Relaxed structures: Pnnm Bi2O2S(011) on P4/nmm LaCuOSe(102)

1 cell of Bi2O2S(011) on 1 of LaCuOSe(102), with [100] along [010]; the film is strained by +4.5% and −4.9% in the plane and +0.7% along its normal. The learned potential PET-MAD placed the film on the substrate, for up to three pairs of terminations. DFT then relaxed up to 6 Å on each side of the interface, with the rest of the substrate held and the rest of the film rigid, and the same atoms of each slab alone.

The interface (28 Bi, 14 Cu, 14 La, 42 O, 14 S and 14 Se atoms), relaxed in r2SCAN+rVV10:
126
Lattice="4.0426 0 0 0 11.9122 0 0 0 60.48" pbc="T T F"
O 0 1.399 7.522
Se 4.042 9.895 7.88
Cu 0.002 7.51 8.04
La 4.041 3.62 8.198
La 2.017 0.488 8.271
Se 2.021 6.237 8.277
O 2.021 2.746 8.966
Cu 2.023 8.868 8.965
Cu 0.005 10.063 10.345
O 4.042 4.103 10.449
Se 0.002 0.611 10.904
La 4.042 6.408 11.072
La 2.019 3.207 11.319
Se 2.024 8.999 11.43
O 2.022 5.494 11.902
Cu 2.024 11.438 11.883
Cu 0 0.937 13.38
O 0 6.893 13.38
Se 0 3.389 13.866
La 0 9.172 14.025
La 2.021 5.986 14.218
Se 2.021 11.77 14.378
Cu 2.021 2.309 14.864
O 2.021 8.265 14.864
Cu 0 3.681 16.349
O 0 9.637 16.349
Se 0 6.133 16.835
La 0 0.004 16.994
La 2.021 8.729 17.187
Se 2.021 2.601 17.346
Cu 2.021 5.053 17.833
O 2.021 11.009 17.833
O 0 0.469 19.317
Cu 0 6.425 19.317
Se 0 8.876 19.804
La 0 2.748 19.963
La 2.021 11.473 20.156
Se 2.021 5.345 20.315
O 2.021 1.84 20.802
Cu 2.021 7.797 20.802
O 4.041 3.258 22.269
Cu 0.004 9.121 22.29
Se 0.001 11.582 22.725
La 0.002 5.503 23.036
La 2.019 2.323 23.08
Se 2.026 8.093 23.345
O 2.021 4.582 23.871
Cu 2.019 10.546 23.883
Cu 4.032 11.639 25.168
O 0.01 5.968 25.387
Se 4.013 2.397 25.629
Cu 1.98 1.158 26.015
La 0.019 8.261 26.015
La 2.026 4.938 26.225
Se 2.025 10.754 26.375
O 2.045 7.387 26.816
Bi 3.729 1.319 28.614
O 1.944 2.633 28.556
S 0.057 5.206 28.7
O 0.106 8.545 28.863
Bi 2.003 7.284 29
S 2.059 11.715 30.009
O 3.876 2.47 30.496
Bi 1.756 3.563 30.493
O 2.155 8.591 30.921
Bi 0.111 9.61 30.861
Bi 3.551 0.911 32.302
Bi 2.232 6.817 32.437
O 1.805 2.197 32.484
O 0.181 7.99 32.584
S 0.086 4.972 33.511
S 2.018 10.853 33.587
O 3.713 1.702 34.404
O 2.261 7.655 34.404
Bi 1.531 2.832 34.744
Bi 0.398 8.79 34.744
Bi 2.424 5.889 35.899
Bi 3.549 11.847 35.895
O 1.693 1.076 36.237
O 0.24 7.033 36.238
S 4.004 3.815 37.16
S 1.982 9.765 37.164
O 3.713 0.584 38.082
O 2.261 6.538 38.082
Bi 1.531 1.715 38.423
Bi 0.398 7.673 38.422
Bi 2.424 4.771 39.577
Bi 3.549 10.729 39.573
O 0.24 5.915 39.917
O 1.693 11.871 39.915
S 4.004 2.697 40.839
S 1.982 8.648 40.842
O 2.261 5.421 41.76
O 3.713 11.379 41.76
Bi 1.531 0.598 42.101
Bi 0.398 6.555 42.1
Bi 2.424 3.654 43.256
Bi 3.549 9.612 43.251
O 0.24 4.798 43.595
O 1.693 10.753 43.594
S 4.004 1.58 44.517
S 1.982 7.53 44.52
O 2.261 4.303 45.438
O 3.713 10.261 45.439
Bi 0.398 5.438 45.778
Bi 1.531 11.392 45.779
Bi 2.424 2.537 46.934
Bi 3.549 8.494 46.929
O 0.24 3.68 47.273
O 1.693 9.636 47.272
S 4.016 0.463 48.147
S 1.974 6.412 48.149
O 2.218 3.216 49.138
O 3.757 9.174 49.14
Bi 0.426 4.47 49.366
Bi 1.505 10.424 49.367
Bi 2.283 1.601 50.829
Bi 3.686 7.558 50.826
O 0.213 2.744 51.033
O 1.714 8.697 51.031
S 1.782 5.496 51.832
S 0.155 11.455 51.83
O 2.231 2.432 52.825
O 3.739 8.389 52.822
Bi 0.449 3.598 52.983
Bi 1.481 9.552 52.979

The strained slab of Pnnm Bi2O2S(011) alone (28 Bi, 28 O and 14 S atoms), relaxed in r2SCAN+rVV10:
70
Lattice="4.0426 0 0 0 11.9122 0 0 0 38.4" pbc="T T F"
Bi 3.501 1.851 7.054
Bi 2.445 7.806 7.056
O 1.712 3.011 7.212
O 0.191 8.968 7.212
S 3.792 5.912 8.189
S 2.157 11.868 8.192
O 3.73 2.701 9
O 2.216 8.657 9.002
Bi 1.657 3.828 9.209
Bi 0.245 9.783 9.209
Bi 3.517 0.966 10.672
Bi 2.429 6.92 10.675
O 1.731 2.221 10.892
O 0.173 8.178 10.895
S 3.974 4.976 11.881
S 1.978 10.932 11.885
O 3.7 1.754 12.765
O 2.248 7.708 12.765
Bi 1.518 2.885 13.105
Bi 0.385 8.843 13.105
Bi 2.411 5.941 14.26
Bi 3.536 11.899 14.256
O 1.68 1.128 14.598
O 0.227 7.085 14.6
S 3.991 3.868 15.522
S 1.97 9.818 15.525
O 3.7 0.637 16.443
O 2.248 6.591 16.443
Bi 1.518 1.768 16.784
Bi 0.385 7.725 16.783
Bi 2.411 4.824 17.939
Bi 3.536 10.782 17.934
O 1.68 0.011 18.276
O 0.227 5.968 18.278
S 3.991 2.75 19.2
S 1.97 8.7 19.204
O 2.248 5.473 20.121
O 3.7 11.432 20.122
Bi 1.518 0.65 20.462
Bi 0.385 6.608 20.461
Bi 2.411 3.707 21.617
Bi 3.536 9.664 21.612
O 0.227 4.85 21.956
O 1.68 10.806 21.955
S 3.991 1.633 22.878
S 1.97 7.583 22.882
O 2.248 4.356 23.799
O 3.7 10.314 23.8
Bi 0.385 5.49 24.14
Bi 1.518 11.445 24.14
Bi 2.411 2.589 25.295
Bi 3.536 8.547 25.291
O 0.227 3.733 25.634
O 1.68 9.688 25.633
S 4.003 0.516 26.508
S 1.96 6.465 26.51
O 2.205 3.269 27.499
O 3.744 9.226 27.501
Bi 0.413 4.522 27.727
Bi 1.492 10.476 27.728
Bi 2.27 1.654 29.191
Bi 3.673 7.61 29.187
O 0.201 2.797 29.394
O 1.701 8.75 29.392
S 1.769 5.548 30.194
S 0.142 11.508 30.191
O 2.218 2.485 31.187
O 3.726 8.442 31.183
Bi 0.436 3.65 31.344
Bi 1.468 9.605 31.34
